Relaxed structures from a DFT study of NiSi (Pnma); MnP-type structure, axes b < a < c, in uniaxial strain normal to (100)

They can include metastable forms, forms that only their symmetry keeps from distorting, and reference structures, such as a clean host or a free molecule. Many lattices were held, and may come from another functional.

The crystal (NiSi), relaxed in r2SCAN with its uniaxial tensile strain held at 1.2% and no other strain:
{"group": "Pnma", "cell": {"a": 5.171, "b": 3.347, "c": 5.561}, "sites": [["Ni", "4c", 0.0069, 0.25, 0.3112], ["Si", "4c", 0.1792, 0.25, 0.917]]}

The crystal (NiSi), relaxed in r2SCAN with its uniaxial tensile strain held at 3% and no other strain:
{"group": "Pnma", "cell": {"a": 5.263, "b": 3.347, "c": 5.561}, "sites": [["Ni", "4c", 0.0056, 0.25, 0.3112], ["Si", "4c", 0.1799, 0.25, 0.918]]}

The crystal (NiSi), relaxed in r2SCAN with its uniaxial tensile strain held at 6% and no other strain:
{"group": "Pnma", "cell": {"a": 5.416, "b": 3.347, "c": 5.561}, "sites": [["Ni", "4c", 0.0034, 0.25, 0.3113], ["Si", "4c", 0.1808, 0.25, 0.9194]]}

The crystal (NiSi), relaxed in r2SCAN with its uniaxial tensile strain held at 9% and no other strain:
{"group": "Pnma", "cell": {"a": 5.569, "b": 3.347, "c": 5.561}, "sites": [["Ni", "4c", 0.0017, 0.25, 0.3115], ["Si", "4c", 0.1815, 0.25, 0.921]]}

The crystal (NiSi), relaxed in r2SCAN with its uniaxial tensile strain held at 12% and no other strain:
{"group": "Pnma", "cell": {"a": 5.723, "b": 3.347, "c": 5.561}, "sites": [["Ni", "4c", 0.0017, 0.75, 0.8114], ["Si", "4c", 0.1816, 0.25, 0.5778]]}

The crystal (NiSi), relaxed in r2SCAN with its uniaxial tensile strain held at 15% and no other strain:
{"group": "Pnma", "cell": {"a": 5.876, "b": 3.347, "c": 5.561}, "sites": [["Ni", "4c", 0.0064, 0.75, 0.6893], ["Si", "4c", 0.1814, 0.25, 0.9234]]}

The crystal (NiSi), relaxed in r2SCAN with its uniaxial tensile strain held at 18% and no other strain:
{"group": "Pnma", "cell": {"a": 6.029, "b": 3.347, "c": 5.561}, "sites": [["Ni", "4c", 0.0109, 0.75, 0.8105], ["Si", "4c", 0.1811, 0.25, 0.5751]]}

The crystal (NiSi), relaxed in r2SCAN with its uniaxial tensile strain held at 24% and no other strain:
{"group": "Pnma", "cell": {"a": 6.336, "b": 3.347, "c": 5.561}, "sites": [["Ni", "4c", 0.0282, 0.75, 0.6889], ["Si", "4c", 0.1746, 0.25, 0.9301]]}

The crystal (NiSi), relaxed in r2SCAN with its uniaxial tensile strain held at 27% and no other strain:
{"group": "Pnma", "cell": {"a": 6.489, "b": 3.347, "c": 5.561}, "sites": [["Ni", "4c", 0.0388, 0.75, 0.8122], ["Si", "4c", 0.1671, 0.25, 0.5645]]}

The crystal (NiSi), relaxed in r2SCAN with its uniaxial tensile strain held at 21% and no other strain:
{"group": "Pnma", "cell": {"a": 6.183, "b": 3.347, "c": 5.561}, "sites": [["Ni", "4c", 0.0194, 0.75, 0.6894], ["Si", "4c", 0.1782, 0.25, 0.9274]]}

The crystal (NiSi), relaxed in PBEsol with its uniaxial tensile strain held at 1.2% and no other strain:
{"group": "Pnma", "cell": {"a": 5.166, "b": 3.361, "c": 5.513}, "sites": [["Ni", "4c", 0.0088, 0.25, 0.813], ["Si", "4c", 0.1794, 0.25, 0.4136]]}

The crystal (NiSi), relaxed in PBEsol with its uniaxial tensile strain held at 3% and no other strain:
{"group": "Pnma", "cell": {"a": 5.258, "b": 3.361, "c": 5.513}, "sites": [["Ni", "4c", 0.0079, 0.25, 0.8129], ["Si", "4c", 0.1803, 0.25, 0.4147]]}

The crystal (NiSi), relaxed in PBEsol with its uniaxial tensile strain held at 6% and no other strain:
{"group": "Pnma", "cell": {"a": 5.411, "b": 3.361, "c": 5.513}, "sites": [["Ni", "4c", 0.0062, 0.25, 0.813], ["Si", "4c", 0.1816, 0.25, 0.4161]]}

The crystal (NiSi), relaxed in PBEsol with its uniaxial tensile strain held at 9% and no other strain:
{"group": "Pnma", "cell": {"a": 5.564, "b": 3.361, "c": 5.513}, "sites": [["Ni", "4c", 0.0042, 0.25, 0.3133], ["Si", "4c", 0.1828, 0.25, 0.9175]]}

The crystal (NiSi), relaxed in PBEsol with its uniaxial tensile strain held at 12% and no other strain:
{"group": "Pnma", "cell": {"a": 5.717, "b": 3.361, "c": 5.513}, "sites": [["Ni", "4c", 0.0015, 0.25, 0.8129], ["Si", "4c", 0.1838, 0.25, 0.4186]]}

The crystal (NiSi), relaxed in PBEsol with its uniaxial tensile strain held at 15% and no other strain:
{"group": "Pnma", "cell": {"a": 5.87, "b": 3.361, "c": 5.513}, "sites": [["Ni", "4c", 0.0009, 0.75, 0.6874], ["Si", "4c", 0.1844, 0.25, 0.9199]]}

The crystal (NiSi), relaxed in PBEsol with its uniaxial tensile strain held at 18% and no other strain:
{"group": "Pnma", "cell": {"a": 6.023, "b": 3.361, "c": 5.513}, "sites": [["Ni", "4c", 0.0045, 0.75, 0.1881], ["Si", "4c", 0.1852, 0.25, 0.4208]]}

The crystal (NiSi), relaxed in PBEsol with its uniaxial tensile strain held at 21% and no other strain:
{"group": "Pnma", "cell": {"a": 6.177, "b": 3.361, "c": 5.513}, "sites": [["Ni", "4c", 0.0096, 0.75, 0.3112], ["Si", "4c", 0.1859, 0.25, 0.0786]]}

The crystal (NiSi), relaxed in PBEsol with its uniaxial tensile strain held at 27% and no other strain:
{"group": "Pnma", "cell": {"a": 6.483, "b": 3.361, "c": 5.513}, "sites": [["Ni", "4c", 0.0276, 0.75, 0.6878], ["Si", "4c", 0.1787, 0.25, 0.9275]]}

The crystal (NiSi), relaxed in PBEsol with its uniaxial tensile strain held at 24% and no other strain:
{"group": "Pnma", "cell": {"a": 6.33, "b": 3.361, "c": 5.513}, "sites": [["Ni", "4c", 0.0182, 0.75, 0.6889], ["Si", "4c", 0.1829, 0.25, 0.9245]]}

The crystal (NiSi), relaxed in RPBE with its uniaxial tensile strain held at 1.2% and no other strain:
{"group": "Pnma", "cell": {"a": 5.277, "b": 3.373, "c": 5.667}, "sites": [["Ni", "4c", 0.0071, 0.25, 0.1886], ["Si", "4c", 0.1791, 0.25, 0.5818]]}

The crystal (NiSi), relaxed in RPBE with its uniaxial tensile strain held at 3% and no other strain:
{"group": "Pnma", "cell": {"a": 5.371, "b": 3.373, "c": 5.667}, "sites": [["Ni", "4c", 0.006, 0.25, 0.3114], ["Si", "4c", 0.1798, 0.25, 0.9191]]}

The crystal (NiSi), relaxed in RPBE with its uniaxial tensile strain held at 6% and no other strain:
{"group": "Pnma", "cell": {"a": 5.527, "b": 3.373, "c": 5.667}, "sites": [["Ni", "4c", 0.0043, 0.25, 0.1886], ["Si", "4c", 0.181, 0.25, 0.5794]]}

The crystal (NiSi), relaxed in RPBE with its uniaxial tensile strain held at 9% and no other strain:
{"group": "Pnma", "cell": {"a": 5.684, "b": 3.373, "c": 5.667}, "sites": [["Ni", "4c", 0.0022, 0.25, 0.6886], ["Si", "4c", 0.1819, 0.25, 0.0781]]}

The crystal (NiSi), relaxed in RPBE with its uniaxial tensile strain held at 12% and no other strain:
{"group": "Pnma", "cell": {"a": 5.84, "b": 3.373, "c": 5.667}, "sites": [["Ni", "4c", 0.0011, 0.75, 0.3109], ["Si", "4c", 0.1825, 0.25, 0.0771]]}

The crystal (NiSi), relaxed in RPBE with its uniaxial tensile strain held at 15% and no other strain:
{"group": "Pnma", "cell": {"a": 5.997, "b": 3.373, "c": 5.667}, "sites": [["Ni", "4c", 0.0046, 0.75, 0.6896], ["Si", "4c", 0.1827, 0.25, 0.924]]}

The crystal (NiSi), relaxed in RPBE with its uniaxial tensile strain held at 18% and no other strain:
{"group": "Pnma", "cell": {"a": 6.153, "b": 3.373, "c": 5.667}, "sites": [["Ni", "4c", 0.0095, 0.75, 0.8097], ["Si", "4c", 0.1827, 0.25, 0.5747]]}

The crystal (NiSi), relaxed in RPBE with its uniaxial tensile strain held at 24% and no other strain:
{"group": "Pnma", "cell": {"a": 6.466, "b": 3.373, "c": 5.667}, "sites": [["Ni", "4c", 0.0273, 0.75, 0.3102], ["Si", "4c", 0.1762, 0.25, 0.0689]]}

The crystal (NiSi), relaxed in RPBE with its uniaxial tensile strain held at 21% and no other strain:
{"group": "Pnma", "cell": {"a": 6.31, "b": 3.373, "c": 5.667}, "sites": [["Ni", "4c", 0.018, 0.75, 0.8096], ["Si", "4c", 0.18, 0.25, 0.5721]]}
